Relaxed surfaces of MgBi2Te4 (C2/m)

Miller indices refer to the conventional cell with roughly a = 14.3 Å, b = 4.4 Å, c = 7.6 Å, beta = 101.1°. A slab's termination, or an adsorbate's site, needn't be the most stable one. Unless it was free, the lattice is the bulk crystal's, which may come from another functional.

A (001) slab (4 Bi, 2 Mg and 8 Te atoms), relaxed in r2SCAN+rVV10:
14
Lattice="4.3289 0 0 -2.1645 7.1815 0 0 0 27.5664" pbc="T T F"
Te 2.164 6.119 7.246
Bi 0 4.276 8.148
Te 2.164 1.872 9.145
Mg 0 0.062 9.923
Te 0 5.342 10.853
Bi 2.164 3.025 11.882
Te 0 1.116 12.784
Te 2.164 4.708 14.783
Bi 0 2.799 15.684
Te 2.164 0.482 16.713
Mg 2.164 5.762 17.643
Te 0 3.952 18.421
Bi 2.164 1.548 19.418
Te 2.164 6.886 20.32

A (10-1) slab (8 Bi, 4 Mg and 16 Te atoms), relaxed in r2SCAN+rVV10:
28
Lattice="4.3289 0 0 0 15.0376 0 0 0 28.926" pbc="T T F"
Te 0 12.491 7.151
Te 2.164 1.123 7.325
Mg 0 14.898 8.72
Bi 2.164 11.47 8.936
Bi 2.164 3.327 9.144
Te 2.164 13.809 10.666
Te 0 2.34 10.908
Te 2.164 6.48 10.858
Te 0 9.944 11.031
Bi 0 5.32 12.597
Mg 2.164 8.826 12.659
Bi 0 12.382 12.743
Te 0 0.226 14.41
Te 0 7.709 14.397
Te 2.164 3.733 14.528
Te 2.164 11.216 14.516
Bi 2.164 14.098 16.183
Mg 0 2.616 16.267
Bi 2.164 6.122 16.329
Te 2.164 1.498 17.895
Te 2.164 9.102 18.018
Te 0 4.962 18.068
Te 0 12.67 18.26
Bi 0 8.115 19.782
Bi 0 15.01 19.99
Mg 2.164 11.581 20.206
Te 0 10.319 21.601
Te 2.164 13.989 21.774
